Relaxed structures from a DFT study of HCHO adsorbed on bare W(110)

They can include metastable forms and reference structures, such as a clean host or a free molecule. Learned potentials proposed many of the starting structures, and made any amorphous part.

A slab (CH2OW64), relaxed in r2SCAN+rVV10 with the first 32 atoms held:
68
Lattice="10.9511 0 0 -3.6504 10.3248 0 0 0 24" pbc="T T F"
W 0.913 1.291 5
W 3.65 1.291 5
W 6.388 1.291 5
W 9.126 1.291 5
W 0 3.872 5
W 2.738 3.872 5
W 5.476 3.872 5
W 8.213 3.872 5
W -0.913 6.453 5
W 1.825 6.453 5
W 4.563 6.453 5
W 7.301 6.453 5
W -1.825 9.034 5
W 0.913 9.034 5
W 3.65 9.034 5
W 6.388 9.034 5
W 0 0 7.235
W 2.738 0 7.235
W 5.476 0 7.235
W 8.213 0 7.235
W -0.913 2.581 7.235
W 1.825 2.581 7.235
W 4.563 2.581 7.235
W 7.301 2.581 7.235
W -1.825 5.162 7.235
W 0.913 5.162 7.235
W 3.65 5.162 7.235
W 6.388 5.162 7.235
W -2.738 7.744 7.235
W 0 7.744 7.235
W 2.738 7.744 7.235
W 5.476 7.744 7.235
W 0.908 1.268 9.457
W 3.641 1.292 9.488
W 6.373 1.298 9.483
W 9.118 1.29 9.479
W 0.011 3.865 9.493
W 2.734 3.868 9.492
W 5.467 3.874 9.482
W 8.212 3.872 9.47
W -0.896 6.445 9.481
W 1.829 6.449 9.494
W 4.573 6.477 9.451
W 7.309 6.454 9.475
W -1.821 9.026 9.479
W 0.912 9.033 9.48
W 3.647 9.042 9.48
W 6.388 9.034 9.481
W 5.461 0.019 11.642
W 7.262 2.599 11.641
W 9.996 2.555 11.617
W -1.799 5.134 11.639
W 3.722 5.229 11.636
W 6.418 5.17 11.625
W -2.727 7.74 11.639
W 0.017 7.721 11.644
W 2.737 7.756 11.64
W 5.48 7.759 11.63
W -3.648 10.322 11.631
W -0.912 10.323 11.641
W 4.556 10.324 11.645
W 1.785 2.522 11.684
W 4.528 2.614 11.704
W 0.901 5.145 11.72
O 1.795 3.836 13.273
C 3.243 3.849 13.348
H 3.528 4.913 13.672
H 3.587 3.237 14.188

A slab (CH2OW64), relaxed in r2SCAN+rVV10 with the first 32 atoms held:
68
Lattice="10.9511 0 0 -3.6504 10.3248 0 0 0 24" pbc="T T F"
W 0.913 1.291 5
W 3.65 1.291 5
W 6.388 1.291 5
W 9.126 1.291 5
W 0 3.872 5
W 2.738 3.872 5
W 5.476 3.872 5
W 8.213 3.872 5
W -0.913 6.453 5
W 1.825 6.453 5
W 4.563 6.453 5
W 7.301 6.453 5
W -1.825 9.034 5
W 0.913 9.034 5
W 3.65 9.034 5
W 6.388 9.034 5
W 0 0 7.235
W 2.738 0 7.235
W 5.476 0 7.235
W 8.213 0 7.235
W -0.913 2.581 7.235
W 1.825 2.581 7.235
W 4.563 2.581 7.235
W 7.301 2.581 7.235
W -1.825 5.162 7.235
W 0.913 5.162 7.235
W 3.65 5.162 7.235
W 6.388 5.162 7.235
W -2.738 7.744 7.235
W 0 7.744 7.235
W 2.738 7.744 7.235
W 5.476 7.744 7.235
W 0.922 1.289 9.479
W 3.664 1.278 9.482
W 6.398 1.282 9.493
W 9.146 1.303 9.457
W 0 3.872 9.481
W 2.74 3.863 9.475
W 5.475 3.872 9.47
W 8.212 3.879 9.479
W 1.806 6.435 9.451
W -0.921 6.454 9.48
W 4.559 6.461 9.482
W 7.289 6.465 9.483
W -1.824 9.035 9.48
W 0.918 9.032 9.494
W 3.653 9.039 9.492
W 6.384 9.043 9.488
W 0.003 0 11.64
W -0.909 2.579 11.631
W 1.832 2.573 11.639
W 4.598 2.566 11.639
W 7.311 2.63 11.617
W 3.653 5.131 11.625
W -1.826 5.169 11.645
W 0.9 5.153 11.63
W 6.359 5.193 11.641
W -0.011 7.74 11.64
W 2.7 7.654 11.636
W 8.191 7.751 11.642
W -0.885 10.316 11.644
W 5.489 0.017 11.72
W 8.256 0.057 11.684
W 5.433 7.765 11.704
C 3.843 8.568 13.35
O 3.369 9.936 13.273
H 2.936 7.941 13.671
H 4.534 8.45 14.191

A slab (CH2OW64), relaxed in rev-vdW-DF2 with the first 32 atoms held:
68
Lattice="10.9873 0 0 -3.6624 10.3589 0 0 0 24.0792" pbc="T T F"
W 0.916 1.295 5.016
W 3.662 1.295 5.016
W 6.409 1.295 5.016
W 9.156 1.295 5.016
W 0 3.885 5.016
W 2.747 3.885 5.016
W 5.494 3.885 5.016
W 8.24 3.885 5.016
W -0.916 6.474 5.016
W 1.831 6.474 5.016
W 4.578 6.474 5.016
W 7.325 6.474 5.016
W -1.831 9.064 5.016
W 0.916 9.064 5.016
W 3.662 9.064 5.016
W 6.409 9.064 5.016
W 0 0 7.259
W 2.747 0 7.259
W 5.494 0 7.259
W 8.24 0 7.259
W -0.916 2.59 7.259
W 1.831 2.59 7.259
W 4.578 2.59 7.259
W 7.325 2.59 7.259
W -1.831 5.179 7.259
W 0.916 5.179 7.259
W 3.662 5.179 7.259
W 6.409 5.179 7.259
W -2.747 7.77 7.259
W 0 7.77 7.259
W 2.747 7.77 7.259
W 5.494 7.77 7.259
W 0.91 1.27 9.482
W 3.653 1.295 9.514
W 6.393 1.303 9.511
W 9.148 1.294 9.505
W 0.011 3.878 9.52
W 2.743 3.881 9.52
W 5.485 3.887 9.51
W 8.24 3.885 9.498
W -0.897 6.465 9.51
W 1.836 6.471 9.521
W 4.589 6.501 9.476
W 7.334 6.475 9.501
W -1.826 9.055 9.506
W 0.915 9.063 9.508
W 3.658 9.072 9.507
W 6.41 9.064 9.508
W 5.478 0.023 11.675
W 8.233 0 11.676
W 1.791 2.525 11.707
W 4.546 2.625 11.736
W 7.286 2.608 11.674
W 10.028 2.562 11.65
W -1.805 5.151 11.673
W 3.735 5.249 11.664
W 6.442 5.189 11.659
W 0.02 7.745 11.676
W -2.735 7.764 11.67
W 2.748 7.785 11.673
W 5.499 7.786 11.663
W -3.661 10.353 11.663
W -0.916 10.355 11.673
W 0.906 5.161 11.751
O 1.811 3.845 13.309
C 3.266 3.869 13.388
H 3.552 4.936 13.725
H 3.613 3.241 14.226

A slab (CH2OW64), relaxed in vdW-DF2 with the first 32 atoms held:
68
Lattice="11.2424 0 0 -3.7475 10.5994 0 0 0 24.6384" pbc="T T F"
W 0.937 1.325 5.133
W 3.747 1.325 5.133
W 6.558 1.325 5.133
W 9.369 1.325 5.133
W 0 3.975 5.133
W 2.811 3.975 5.133
W 5.622 3.975 5.133
W 8.431 3.975 5.133
W -0.937 6.625 5.133
W 1.873 6.625 5.133
W 4.684 6.625 5.133
W 7.495 6.625 5.133
W -1.874 9.274 5.133
W 0.937 9.274 5.133
W 3.747 9.274 5.133
W 6.558 9.274 5.133
W 0 0 7.427
W 2.811 0 7.427
W 5.622 0 7.427
W 8.431 0 7.427
W -0.937 2.65 7.427
W 1.873 2.65 7.427
W 4.684 2.65 7.427
W 7.495 2.65 7.427
W -1.874 5.299 7.427
W 0.937 5.299 7.427
W 3.747 5.299 7.427
W 6.558 5.299 7.427
W -2.811 7.95 7.427
W 0 7.95 7.427
W 2.811 7.95 7.427
W 5.622 7.95 7.427
W 0.928 1.295 9.699
W 3.736 1.329 9.745
W 6.539 1.335 9.736
W 9.36 1.323 9.728
W 0.014 3.969 9.743
W 5.611 3.978 9.741
W 8.434 3.976 9.721
W -0.916 6.614 9.732
W 1.885 6.619 9.747
W 7.507 6.625 9.724
W 4.699 6.655 9.692
W -1.868 9.264 9.73
W 0.937 9.273 9.732
W 3.744 9.282 9.729
W 6.559 9.275 9.73
W 2.809 3.973 9.757
W 10.26 2.616 11.926
W -1.834 5.272 11.947
W 6.595 5.32 11.934
W -2.797 7.941 11.949
W 0.023 7.921 11.95
W 2.823 7.957 11.943
W 5.624 7.963 11.934
W -0.946 10.592 11.948
W 7.494 10.579 11.936
W 5.604 0.024 11.951
W 1.808 2.55 11.969
W 4.71 2.671 12.016
W 7.471 2.675 11.951
W 0.923 5.289 12.025
W 3.846 5.365 11.965
W 4.678 10.595 11.951
O 1.919 3.966 13.557
C 3.381 4.128 13.807
H 3.75 3.206 14.288
H 3.524 4.927 14.547

A slab (CH2OW64), relaxed in RPBE with the first 32 atoms held:
68
Lattice="11.0749 0 0 -3.6916 10.4415 0 0 0 24.2712" pbc="T T F"
W 0.923 1.306 5.057
W 3.691 1.306 5.057
W 6.46 1.306 5.057
W 9.229 1.306 5.057
W 0 3.916 5.057
W 2.769 3.916 5.057
W 5.538 3.916 5.057
W 8.306 3.916 5.057
W -0.923 6.526 5.057
W 1.846 6.526 5.057
W 4.615 6.526 5.057
W 7.383 6.526 5.057
W -1.846 9.136 5.057
W 0.923 9.136 5.057
W 3.691 9.136 5.057
W 6.46 9.136 5.057
W 0 0 7.317
W 2.769 0 7.317
W 5.538 0 7.317
W 8.306 0 7.317
W -0.923 2.61 7.317
W 1.846 2.61 7.317
W 4.615 2.61 7.317
W 7.384 2.61 7.317
W -1.846 5.22 7.317
W 0.923 5.22 7.317
W 3.691 5.22 7.317
W 6.46 5.22 7.317
W -2.769 7.831 7.317
W 0 7.831 7.317
W 2.769 7.831 7.317
W 5.538 7.831 7.317
W 0.917 1.282 9.562
W 3.681 1.306 9.594
W 6.443 1.314 9.59
W 9.22 1.304 9.584
W 0.012 3.908 9.6
W 2.765 3.912 9.6
W 5.528 3.918 9.589
W 8.305 3.916 9.576
W -0.904 6.516 9.589
W 1.851 6.522 9.601
W 7.393 6.527 9.58
W 4.625 6.551 9.556
W -1.841 9.127 9.584
W 0.922 9.136 9.587
W 3.688 9.145 9.586
W 6.46 9.136 9.586
W 10.108 2.582 11.741
W 5.522 0.022 11.767
W 8.298 0 11.768
W 1.808 2.551 11.809
W 4.581 2.648 11.831
W 7.344 2.628 11.766
W -1.821 5.192 11.765
W 0.911 5.202 11.845
W 6.493 5.23 11.751
W 3.764 5.287 11.762
W -2.757 7.826 11.762
W 0.019 7.806 11.768
W 2.77 7.845 11.765
W 5.542 7.847 11.755
W -3.69 10.437 11.754
W -0.923 10.44 11.764
O 1.819 3.862 13.441
C 3.28 3.895 13.504
H 3.561 4.966 13.83
H 3.64 3.278 14.342
